Relaxed structures from a DFT study of acetylacetone (enol) adsorbed on Ir(111), with a quarter layer of O in fcc hollows (2×2)

They can include metastable forms and reference structures, such as a clean host or a free molecule. Learned potentials proposed many of the starting structures, and made any amorphous part.

A slab (C5H8Ir64O6), relaxed in r2SCAN+rVV10 with the first 32 atoms held:
83
Lattice="10.8437 0 0 -5.4218 9.3909 0 0 0 29" pbc="T T F"
Ir 0 1.565 5
Ir 2.711 1.565 5
Ir 5.422 1.565 5
Ir 8.133 1.565 5
Ir -1.355 3.913 5
Ir 1.355 3.913 5
Ir 4.066 3.913 5
Ir 6.777 3.913 5
Ir -2.711 6.261 5
Ir 0 6.261 5
Ir 2.711 6.261 5
Ir 5.422 6.261 5
Ir -4.066 8.608 5
Ir -1.355 8.608 5
Ir 1.355 8.608 5
Ir 4.066 8.608 5
Ir 1.355 0.783 7.213
Ir 4.066 0.783 7.213
Ir 6.777 0.783 7.213
Ir 9.488 0.783 7.213
Ir 0 3.13 7.213
Ir 2.711 3.13 7.213
Ir 5.422 3.13 7.213
Ir 8.133 3.13 7.213
Ir -1.355 5.478 7.213
Ir 1.355 5.478 7.213
Ir 4.066 5.478 7.213
Ir 6.777 5.478 7.213
Ir -2.711 7.826 7.213
Ir 0 7.826 7.213
Ir 2.711 7.826 7.213
Ir 5.422 7.826 7.213
Ir 0.007 0.018 9.4
Ir 8.129 0.013 9.407
Ir 1.351 2.345 9.426
Ir 4.069 2.346 9.377
Ir 6.786 2.347 9.429
Ir -1.35 2.361 9.437
Ir -2.698 4.685 9.4
Ir -0.009 4.686 9.402
Ir 2.71 4.683 9.371
Ir 5.432 4.686 9.376
Ir -4.059 7.04 9.379
Ir -1.349 7.037 9.402
Ir 1.357 7.041 9.38
Ir 4.068 7.031 9.395
Ir -2.71 9.386 9.384
Ir 0.008 9.388 9.381
Ir 4.063 8.562 11.534
Ir 0.03 1.551 11.587
Ir 2.7 1.582 11.621
Ir 5.446 1.583 11.621
Ir 8.122 1.552 11.609
Ir 1.393 3.892 11.599
Ir 4.07 3.911 11.559
Ir 6.747 3.88 11.609
Ir -2.657 6.299 11.622
Ir -0.043 6.291 11.63
Ir 2.752 6.267 11.627
Ir 5.356 6.286 11.623
Ir -4.086 8.609 11.55
Ir -1.35 8.558 11.634
Ir 1.382 8.611 11.557
Ir -1.347 3.895 11.689
O 6.761 5.525 12.836
O 4.069 0.761 12.883
O 1.351 5.49 12.884
O -0.141 1.435 13.571
O 8.375 1.547 13.723
C -1.18 3.611 13.819
H 7.738 2.235 14.107
H -0.224 4.064 14.097
C -1.138 2.115 14.172
C -2.295 4.287 14.538
H -1.371 6.233 14.472
O 7.487 3.696 14.758
C -2.064 5.658 15.088
H -3.007 6.186 15.21
C -1.048 1.832 15.666
H 9.823 0.753 15.812
H -0.121 2.263 16.046
H -1.6 5.535 16.074
H 8.949 2.248 16.209

A slab (C5H8Ir64O6), relaxed in r2SCAN+rVV10 with the first 32 atoms held:
83
Lattice="10.8437 0 0 -5.4218 9.3909 0 0 0 29" pbc="T T F"
Ir 0 1.565 5
Ir 2.711 1.565 5
Ir 5.422 1.565 5
Ir 8.133 1.565 5
Ir -1.355 3.913 5
Ir 1.355 3.913 5
Ir 4.066 3.913 5
Ir 6.777 3.913 5
Ir -2.711 6.261 5
Ir 0 6.261 5
Ir 2.711 6.261 5
Ir 5.422 6.261 5
Ir -4.066 8.608 5
Ir -1.355 8.608 5
Ir 1.355 8.608 5
Ir 4.066 8.608 5
Ir 1.355 0.783 7.213
Ir 4.066 0.783 7.213
Ir 6.777 0.783 7.213
Ir 9.488 0.783 7.213
Ir 0 3.13 7.213
Ir 2.711 3.13 7.213
Ir 5.422 3.13 7.213
Ir 8.133 3.13 7.213
Ir -1.355 5.478 7.213
Ir 1.355 5.478 7.213
Ir 4.066 5.478 7.213
Ir 6.777 5.478 7.213
Ir -2.711 7.826 7.213
Ir 0 7.826 7.213
Ir 2.711 7.826 7.213
Ir 5.422 7.826 7.213
Ir -1.352 2.349 9.382
Ir 1.362 2.346 9.398
Ir 6.778 2.348 9.399
Ir 4.069 2.36 9.409
Ir -2.703 4.69 9.376
Ir 0.001 4.69 9.382
Ir 2.721 4.689 9.395
Ir 5.415 4.689 9.404
Ir -4.061 7.046 9.378
Ir -1.351 7.04 9.401
Ir 1.359 7.045 9.377
Ir 4.071 7.039 9.395
Ir -5.414 9.387 9.38
Ir -2.711 9.387 9.38
Ir 0.007 9.389 9.376
Ir 2.711 9.388 9.382
Ir 0.05 1.592 11.632
Ir 2.646 1.59 11.627
Ir 5.48 1.579 11.609
Ir 8.082 1.593 11.631
Ir 1.342 3.835 11.623
Ir -1.353 3.912 11.559
Ir 6.794 3.854 11.614
Ir -2.658 6.288 11.634
Ir -0.058 6.293 11.631
Ir 2.765 6.315 11.605
Ir 5.371 6.308 11.62
Ir -1.354 8.54 11.632
Ir -4.063 8.607 11.56
Ir 1.356 8.606 11.559
Ir 4.067 8.552 11.631
Ir 4.076 3.91 11.657
O 4.057 0.775 12.843
O 1.367 5.467 12.829
O 6.766 5.481 12.849
O 9.489 0.781 12.852
O 3.928 4.21 13.791
H 6.475 3.118 14.196
H 2.863 5.576 14.357
H 5.192 1.95 14.461
C 4.635 3.967 14.822
C 5.634 2.868 14.853
O 2.778 6.192 15.121
H 6.011 2.706 15.861
C 4.467 4.766 15.981
C 3.608 5.835 16.072
H 5.086 4.545 16.838
H 3.768 7.735 16.976
C 3.528 6.71 17.269
H 2.505 6.718 17.649
H 4.21 6.386 18.05

A slab (Ir64O4), relaxed in r2SCAN+rVV10 with the first 32 atoms held:
68
Lattice="10.8437 0 0 -5.4218 9.3909 0 0 0 25" pbc="T T F"
Ir 0 1.565 5
Ir 2.711 1.565 5
Ir 5.422 1.565 5
Ir 8.133 1.565 5
Ir -1.355 3.913 5
Ir 1.355 3.913 5
Ir 4.066 3.913 5
Ir 6.777 3.913 5
Ir -2.711 6.261 5
Ir 0 6.261 5
Ir 2.711 6.261 5
Ir 5.422 6.261 5
Ir -4.066 8.608 5
Ir -1.355 8.608 5
Ir 1.355 8.608 5
Ir 4.066 8.608 5
Ir 1.355 0.783 7.213
Ir 4.066 0.783 7.213
Ir 6.777 0.783 7.213
Ir 9.488 0.783 7.213
Ir 0 3.13 7.213
Ir 2.711 3.13 7.213
Ir 5.422 3.13 7.213
Ir 8.133 3.13 7.213
Ir -1.355 5.478 7.213
Ir 1.355 5.478 7.213
Ir 4.066 5.478 7.213
Ir 6.777 5.478 7.213
Ir -2.711 7.826 7.213
Ir 0 7.826 7.213
Ir 2.711 7.826 7.213
Ir 5.422 7.826 7.213
Ir 0.009 0.011 9.394
Ir 4.069 2.348 9.381
Ir -1.353 2.35 9.376
Ir 1.37 2.352 9.408
Ir 6.769 2.351 9.402
Ir -2.692 4.683 9.399
Ir -0.003 4.694 9.376
Ir 2.702 4.685 9.408
Ir 5.426 4.693 9.383
Ir -4.06 7.038 9.384
Ir -1.351 7.04 9.4
Ir 1.357 7.042 9.382
Ir 4.071 7.025 9.397
Ir -2.707 9.384 9.383
Ir 0.006 9.386 9.379
Ir 2.709 9.387 9.382
Ir 8.089 1.544 11.55
Ir 4.076 8.602 11.548
Ir -0.002 1.519 11.61
Ir 2.726 1.548 11.622
Ir 5.465 1.589 11.633
Ir 6.785 3.849 11.624
Ir -1.355 3.88 11.622
Ir 4.07 3.909 11.567
Ir -2.648 6.289 11.629
Ir -0.051 6.322 11.637
Ir 2.774 6.292 11.62
Ir 5.375 6.28 11.631
Ir -4.106 8.627 11.555
Ir -1.356 8.554 11.634
Ir 1.398 8.622 11.558
Ir 1.411 3.848 11.693
O 6.789 5.482 12.845
O 4.095 0.754 12.889
O -0.049 3.062 12.923
O 1.353 5.55 12.851

A slab (C5H8Ir64O6), relaxed in rev-vdW-DF2 with the first 32 atoms held:
83
Lattice="10.9141 0 0 -5.4571 9.4519 0 0 0 29.1885" pbc="T T F"
Ir 0 1.575 5.033
Ir 2.729 1.575 5.033
Ir 5.457 1.575 5.033
Ir 8.186 1.575 5.033
Ir -1.364 3.938 5.033
Ir 1.364 3.938 5.033
Ir 4.092 3.938 5.033
Ir 6.821 3.938 5.033
Ir -2.729 6.302 5.033
Ir 0 6.302 5.033
Ir 2.729 6.302 5.033
Ir 5.457 6.302 5.033
Ir -4.092 8.664 5.033
Ir -1.364 8.664 5.033
Ir 1.364 8.664 5.033
Ir 4.092 8.664 5.033
Ir 1.364 0.788 7.26
Ir 4.092 0.788 7.26
Ir 6.821 0.788 7.26
Ir 9.55 0.788 7.26
Ir 0 3.15 7.26
Ir 2.729 3.15 7.26
Ir 5.457 3.15 7.26
Ir 8.186 3.15 7.26
Ir -1.364 5.514 7.26
Ir 1.364 5.514 7.26
Ir 4.092 5.514 7.26
Ir 6.821 5.514 7.26
Ir -2.729 7.877 7.26
Ir 0 7.877 7.26
Ir 2.729 7.877 7.26
Ir 5.457 7.877 7.26
Ir 4.094 2.361 9.439
Ir 2.726 4.715 9.433
Ir 5.466 4.717 9.437
Ir -4.086 7.086 9.44
Ir 1.366 7.087 9.442
Ir -2.728 9.448 9.445
Ir 0.006 9.449 9.442
Ir 0.005 0.02 9.46
Ir 8.182 0.015 9.468
Ir -1.36 2.376 9.499
Ir 1.359 2.36 9.491
Ir 6.829 2.363 9.494
Ir -2.716 4.715 9.461
Ir -0.01 4.716 9.464
Ir -1.358 7.083 9.468
Ir 4.094 7.076 9.458
Ir 4.096 3.936 11.633
Ir 4.089 8.619 11.61
Ir -4.113 8.664 11.624
Ir 1.39 8.667 11.631
Ir 0.03 1.56 11.664
Ir 2.72 1.59 11.693
Ir 5.478 1.591 11.693
Ir 8.173 1.562 11.687
Ir 1.402 3.92 11.671
Ir 6.79 3.911 11.679
Ir -2.681 6.337 11.693
Ir -0.041 6.33 11.702
Ir 2.768 6.308 11.701
Ir 5.397 6.325 11.696
Ir -1.36 8.616 11.706
Ir -1.357 3.92 11.765
O 6.805 5.56 12.929
O 4.096 0.765 12.972
O 1.36 5.527 12.972
O -0.142 1.446 13.657
O 8.428 1.562 13.815
C -1.186 3.631 13.909
H 7.788 2.268 14.203
H -0.22 4.085 14.179
C -1.145 2.13 14.262
C -2.297 4.311 14.637
H -1.372 6.269 14.577
O 7.547 3.716 14.864
C -2.063 5.682 15.199
H -3.013 6.212 15.333
C -1.049 1.843 15.761
H 9.901 0.755 15.905
H -0.118 2.281 16.145
H -1.588 5.553 16.188
H 9.011 2.254 16.313

A slab (C5H8Ir64O6), relaxed in vdW-DF2 with the first 32 atoms held:
83
Lattice="11.2731 0 0 -5.6365 9.7628 0 0 0 30.1484" pbc="T T F"
Ir 0 1.627 5.198
Ir 2.818 1.627 5.198
Ir 5.637 1.627 5.198
Ir 8.455 1.627 5.198
Ir -1.409 4.068 5.198
Ir 1.409 4.068 5.198
Ir 4.227 4.068 5.198
Ir 7.045 4.068 5.198
Ir -2.818 6.509 5.198
Ir 0 6.509 5.198
Ir 2.818 6.509 5.198
Ir 5.637 6.509 5.198
Ir -4.227 8.949 5.198
Ir -1.409 8.949 5.198
Ir 1.409 8.949 5.198
Ir 4.227 8.949 5.198
Ir 1.409 0.814 7.499
Ir 4.227 0.814 7.499
Ir 7.045 0.814 7.499
Ir 9.864 0.814 7.499
Ir 0 3.254 7.499
Ir 2.818 3.254 7.499
Ir 5.637 3.254 7.499
Ir 8.455 3.254 7.499
Ir -1.409 5.695 7.499
Ir 1.409 5.695 7.499
Ir 4.227 5.695 7.499
Ir 7.045 5.695 7.499
Ir -2.818 8.136 7.499
Ir 0 8.136 7.499
Ir 2.818 8.136 7.499
Ir 5.637 8.136 7.499
Ir 4.225 2.439 9.739
Ir 2.814 4.865 9.734
Ir 5.649 4.871 9.743
Ir -4.22 7.318 9.744
Ir 1.408 7.318 9.741
Ir -2.818 9.761 9.747
Ir 0.005 9.76 9.739
Ir 0.007 0.026 9.764
Ir 8.448 0.019 9.766
Ir 1.395 2.44 9.799
Ir 7.052 2.44 9.795
Ir -1.408 2.461 9.801
Ir -2.804 4.87 9.766
Ir -0.013 4.873 9.771
Ir -1.406 7.316 9.771
Ir 4.226 7.304 9.762
Ir 0.029 1.618 12.049
Ir 4.234 4.071 12.006
Ir 4.218 8.903 11.982
Ir -4.255 8.952 11.995
Ir 1.44 8.953 12.003
Ir 8.431 1.613 12.063
Ir 2.765 1.676 12.101
Ir 5.695 1.666 12.098
Ir 1.458 4.009 12.068
Ir 7.01 3.974 12.08
Ir 2.89 6.545 12.111
Ir -2.72 6.578 12.096
Ir -0.078 6.566 12.108
Ir 5.516 6.572 12.107
Ir -1.401 8.865 12.114
Ir -1.403 4.045 12.174
O 7.037 5.735 13.219
O 4.226 0.793 13.303
O 1.395 5.712 13.307
O -0.172 1.534 14.107
O 8.716 1.59 14.266
C -1.238 3.73 14.385
H -0.273 4.177 14.632
C -1.163 2.218 14.731
H 8.053 2.224 14.655
C -2.341 4.439 15.122
H -1.31 6.363 15.107
O 7.843 3.886 15.352
C -2.068 5.827 15.677
H -2.993 6.401 15.723
C -1.079 1.909 16.238
H 10.241 0.829 16.371
H -0.163 2.353 16.633
H -1.69 5.701 16.699
H 9.338 2.305 16.782
